Relaxed structures: In0.25Ga0.75Sb/AlAs0.125Sb0.875 on GaSb(001)

Each layer is strained to the substrate's lattice, and an alloy is one quasirandom cell.

A superlattice of the two layers (Al24As4Ga17In7Sb44), relaxed in r2SCAN:
96
Lattice="8.6394 0 0 0 8.6394 0 0 0 37.2243" pbc="T T T"
Ga 4.369 0.105 0.72
Ga 4.329 4.214 0.682
In 8.595 0.012 0.814
Ga 8.629 4.303 0.75
Sb 2.175 4.29 2.201
Sb 2.278 0.026 2.289
Sb 6.462 4.285 2.316
Sb 6.368 0.034 2.458
Ga 6.436 6.447 3.894
In 2.2 6.454 3.938
In 2.167 2.182 3.997
Ga 6.457 2.193 3.982
Sb 8.529 6.473 5.515
Sb 4.405 2.175 5.634
Sb 8.542 2.161 5.608
Sb 4.43 6.462 5.588
Ga 4.367 4.337 7.125
Ga 8.585 4.347 7.104
Ga 4.372 8.62 7.122
Ga 8.584 8.607 7.103
Sb 2.165 4.4 8.567
Sb 2.156 8.547 8.589
Sb 6.467 4.325 8.694
Sb 6.481 8.635 8.718
In 2.175 2.169 10.234
Ga 6.459 2.177 10.225
Ga 2.182 6.455 10.217
Ga 6.464 6.464 10.224
Sb 8.626 6.396 11.715
Sb 8.528 2.252 11.812
Sb 4.344 6.473 11.798
Sb 4.428 2.158 11.892
Ga 4.386 4.343 13.393
Ga 8.56 4.353 13.383
Ga 4.392 8.608 13.382
In 8.584 8.614 13.381
Sb 2.148 4.332 14.788
Sb 2.257 8.631 14.882
Sb 6.477 4.353 15.064
Sb 6.401 8.613 15.1
In 2.173 2.193 16.541
Ga 6.456 2.153 16.6
In 2.154 6.451 16.574
Ga 6.465 6.492 16.669
Sb 8.573 2.136 18.19
Sb 4.378 2.159 18.225
Sb 4.365 6.488 18.255
Sb 8.578 6.504 18.271
Al 4.345 4.315 19.742
Al 8.61 4.285 19.739
Al 0.084 0.037 19.83
Al 4.235 0.012 19.798
As 2.18 0.036 21.244
Sb 2.167 4.297 21.248
Sb 6.461 0.03 21.283
Sb 6.468 4.29 21.313
Al 2.167 6.59 22.647
Al 2.255 2.065 22.752
Al 6.477 6.49 22.778
Al 6.366 2.147 22.879
Sb 0.022 2.143 24.253
As 4.283 2.14 24.259
Sb 0.035 6.499 24.251
Sb 4.287 6.493 24.258
Al 4.311 0.102 25.714
Al 4.298 4.212 25.695
Al 0.005 0.004 25.804
Al 0.019 4.317 25.78
Sb 2.179 0.015 27.303
Sb 6.459 0.016 27.295
Sb 2.181 4.304 27.306
Sb 6.46 4.304 27.301
Al 2.174 6.483 28.833
Al 6.487 2.142 28.879
Al 2.159 2.156 28.855
Al 6.469 6.499 28.856
Sb 0.023 2.138 30.42
Sb 4.304 2.127 30.4
Sb 0.021 6.503 30.418
Sb 4.303 6.515 30.4
Al 0.018 4.307 31.942
Al 4.31 4.321 31.871
Al 0.121 0.017 32.032
Al 4.216 0.002 32.007
Sb 6.444 4.294 33.422
As 2.188 0.023 33.486
Sb 6.471 0.02 33.451
Sb 2.205 4.308 33.465
Al 6.464 6.466 34.926
Al 2.193 6.58 34.888
Al 2.284 2.074 34.968
Al 6.35 2.166 35.017
Sb 8.638 2.221 36.374
Sb 0.007 6.416 36.399
As 4.32 2.137 36.461
Sb 4.331 6.5 36.484
